Relaxed crystal structures

Pb3O2 (R-3m), relaxed in r2SCAN+rVV10:
{"group": "R-3m", "cell": {"a": 3.808, "c": 28.951}, "sites": [["Pb", "3a", 0, 0, 0], ["Pb", "6c", 0, 0, 0.219], ["O", "6c", 0, 0, 0.1381]]}

Pb3O2 (P4/nmm), relaxed in r2SCAN+rVV10:
{"group": "P4/nmm", "origin": 2, "cell": {"a": 3.89, "c": 15.462}, "sites": [["Pb", "2c", 0.25, 0.25, 0.062], ["Pb", "2c", 0.25, 0.25, 0.747], ["Pb", "2c", 0.25, 0.25, 0.4111], ["O", "4f", 0.75, 0.25, 0.3326]]}

Pb3O2 (Cmme), relaxed in r2SCAN+rVV10:
{"group": "Cmme", "cell": {"a": 15.997, "b": 5.671, "c": 4.846}, "sites": [["Pb", "4g", 0, 0.25, 0.2546], ["Pb", "8n", 0.1739, 0.25, 0.7651], ["O", "8h", 0.087, 0, 0]]}

Pb3O2 (P4/nmm), relaxed in r2SCAN+rVV10:
{"group": "P4/nmm", "origin": 2, "cell": {"a": 3.988, "c": 110.603}, "sites": [["Pb", "2c", 0.25, 0.25, 0.0086], ["Pb", "2c", 0.25, 0.25, 0.9744], ["Pb", "2c", 0.25, 0.25, 0.0426], ["Pb", "2c", 0.25, 0.25, 0.9405], ["Pb", "2c", 0.25, 0.25, 0.0765], ["Pb", "2c", 0.25, 0.25, 0.9059], ["Pb", "2c", 0.25, 0.25, 0.1107], ["Pb", "2c", 0.25, 0.25, 0.8746], ["Pb", "2c", 0.25, 0.25, 0.1509], ["Pb", "2c", 0.25, 0.25, 0.1961], ["Pb", "2c", 0.25, 0.25, 0.2412], ["Pb", "2c", 0.25, 0.25, 0.2863], ["Pb", "2c", 0.25, 0.25, 0.3315], ["Pb", "2c", 0.25, 0.25, 0.3766], ["Pb", "2c", 0.25, 0.25, 0.4217], ["Pb", "2c", 0.25, 0.25, 0.4668], ["Pb", "2c", 0.25, 0.25, 0.8277], ["Pb", "2c", 0.25, 0.25, 0.7826], ["Pb", "2c", 0.25, 0.25, 0.7374], ["Pb", "2c", 0.25, 0.25, 0.6923], ["Pb", "2c", 0.25, 0.25, 0.6472], ["Pb", "2c", 0.25, 0.25, 0.6021], ["Pb", "2c", 0.25, 0.25, 0.557], ["Pb", "2c", 0.25, 0.25, 0.5119], ["O", "4f", 0.75, 0.25, 0.1616], ["O", "4f", 0.75, 0.25, 0.2068], ["O", "4f", 0.75, 0.25, 0.2519], ["O", "4f", 0.75, 0.25, 0.297], ["O", "4f", 0.75, 0.25, 0.3421], ["O", "4f", 0.75, 0.25, 0.3872], ["O", "4f", 0.75, 0.25, 0.4323], ["O", "4f", 0.75, 0.25, 0.4774]]}

Pb3O2 (Pbcm), relaxed in r2SCAN+rVV10:
{"group": "Pbcm", "cell": {"a": 67.44, "b": 5.394, "c": 4.732}, "sites": [["Pb", "4d", 0.0184, 0.4917, 0.25], ["Pb", "4d", 0.0536, 0.0108, 0.25], ["Pb", "4d", 0.091, 0.5084, 0.25], ["Pb", "4d", 0.1248, 0.0355, 0.25], ["Pb", "4d", 0.1712, 0.494, 0.25], ["Pb", "4d", 0.2118, 0.9926, 0.25], ["Pb", "4d", 0.2593, 0.4919, 0.25], ["Pb", "4d", 0.2999, 0.9919, 0.25], ["Pb", "4d", 0.3475, 0.4919, 0.25], ["Pb", "4d", 0.3881, 0.9919, 0.25], ["Pb", "4d", 0.4356, 0.4919, 0.25], ["Pb", "4d", 0.4762, 0.9919, 0.25], ["O", "4d", 0.1796, 0.088, 0.25], ["O", "4d", 0.2035, 0.5881, 0.25], ["O", "4d", 0.2678, 0.0875, 0.25], ["O", "4d", 0.2914, 0.5875, 0.25], ["O", "4d", 0.356, 0.0875, 0.25], ["O", "4d", 0.3796, 0.5875, 0.25], ["O", "4d", 0.4441, 0.0875, 0.25], ["O", "4d", 0.4677, 0.5875, 0.25]]}

Pb3O2 (Pmmn), relaxed in r2SCAN+rVV10:
{"group": "Pmmn", "origin": 2, "cell": {"a": 3.78, "b": 4.192, "c": 111.026}, "sites": [["Pb", "2a", 0.25, 0.25, 0.0085], ["Pb", "2a", 0.25, 0.25, 0.9743], ["Pb", "2a", 0.25, 0.25, 0.043], ["Pb", "2a", 0.25, 0.25, 0.9401], ["Pb", "2a", 0.25, 0.25, 0.0768], ["Pb", "2a", 0.25, 0.25, 0.9053], ["Pb", "2a", 0.25, 0.25, 0.1114], ["Pb", "2a", 0.25, 0.25, 0.8737], ["Pb", "2a", 0.25, 0.25, 0.1516], ["Pb", "2a", 0.25, 0.25, 0.1968], ["Pb", "2a", 0.25, 0.25, 0.2418], ["Pb", "2a", 0.25, 0.25, 0.2868], ["Pb", "2a", 0.25, 0.25, 0.3319], ["Pb", "2a", 0.25, 0.25, 0.3769], ["Pb", "2a", 0.25, 0.25, 0.4219], ["Pb", "2a", 0.25, 0.25, 0.4669], ["Pb", "2a", 0.25, 0.25, 0.8271], ["Pb", "2a", 0.25, 0.25, 0.782], ["Pb", "2a", 0.25, 0.25, 0.737], ["Pb", "2a", 0.25, 0.25, 0.6919], ["Pb", "2a", 0.25, 0.25, 0.6469], ["Pb", "2a", 0.25, 0.25, 0.6019], ["Pb", "2a", 0.25, 0.25, 0.5569], ["Pb", "2a", 0.25, 0.25, 0.5119], ["O", "2b", 0.25, 0.75, 0.1613], ["O", "2b", 0.25, 0.75, 0.2064], ["O", "2b", 0.25, 0.75, 0.2514], ["O", "2b", 0.25, 0.75, 0.2965], ["O", "2b", 0.25, 0.75, 0.3415], ["O", "2b", 0.25, 0.75, 0.3865], ["O", "2b", 0.25, 0.75, 0.4315], ["O", "2b", 0.25, 0.75, 0.4765], ["O", "2b", 0.25, 0.75, 0.8367], ["O", "2b", 0.25, 0.75, 0.7917], ["O", "2b", 0.25, 0.75, 0.7466], ["O", "2b", 0.25, 0.75, 0.7016], ["O", "2b", 0.25, 0.75, 0.6565], ["O", "2b", 0.25, 0.75, 0.6115], ["O", "2b", 0.25, 0.75, 0.5665], ["O", "2b", 0.25, 0.75, 0.5215]]}

Pb3O2 (P21/m), relaxed in r2SCAN+rVV10:
{"group": "P2_1/m", "cell": {"a": 8.461, "b": 3.7, "c": 57.597, "beta": 92.8}, "sites": [["Pb", "2e", 0.1652, 0.25, 0.0088], ["Pb", "2e", 0.5004, 0.75, 0.0251], ["Pb", "2e", 0.8325, 0.25, 0.0453], ["Pb", "2e", 0.1707, 0.75, 0.0597], ["Pb", "2e", 0.503, 0.25, 0.077], ["Pb", "2e", 0.8415, 0.75, 0.0951], ["Pb", "2e", 0.1812, 0.25, 0.1101], ["Pb", "2e", 0.5057, 0.75, 0.1241], ["Pb", "2e", 0.2642, 0.25, 0.1729], ["Pb", "2e", 0.7678, 0.25, 0.1718], ["Pb", "2e", 0.2952, 0.25, 0.2601], ["Pb", "2e", 0.7948, 0.25, 0.2602], ["Pb", "2e", 0.3242, 0.25, 0.3479], ["Pb", "2e", 0.8243, 0.25, 0.3479], ["Pb", "2e", 0.3535, 0.25, 0.4356], ["Pb", "2e", 0.8535, 0.25, 0.4356], ["Pb", "2e", 0.0271, 0.75, 0.2138], ["Pb", "2e", 0.532, 0.75, 0.2132], ["Pb", "2e", 0.0589, 0.75, 0.3013], ["Pb", "2e", 0.5585, 0.75, 0.3013], ["Pb", "2e", 0.0879, 0.75, 0.389], ["Pb", "2e", 0.588, 0.75, 0.389], ["Pb", "2e", 0.1172, 0.75, 0.4767], ["Pb", "2e", 0.6172, 0.75, 0.4767], ["O", "2e", 0.021, 0.25, 0.1909], ["O", "2e", 0.5229, 0.25, 0.1901], ["O", "2e", 0.0511, 0.25, 0.2782], ["O", "2e", 0.551, 0.25, 0.2783], ["O", "2e", 0.0803, 0.25, 0.366], ["O", "2e", 0.5803, 0.25, 0.366], ["O", "2e", 0.1095, 0.25, 0.4537], ["O", "2e", 0.6095, 0.25, 0.4537], ["O", "2e", 0.2733, 0.75, 0.1959], ["O", "2e", 0.7739, 0.75, 0.195], ["O", "2e", 0.3027, 0.75, 0.2831], ["O", "2e", 0.8026, 0.75, 0.2832], ["O", "2e", 0.3319, 0.75, 0.3709], ["O", "2e", 0.8319, 0.75, 0.3709], ["O", "2e", 0.3612, 0.75, 0.4586], ["O", "2e", 0.8612, 0.75, 0.4586]]}
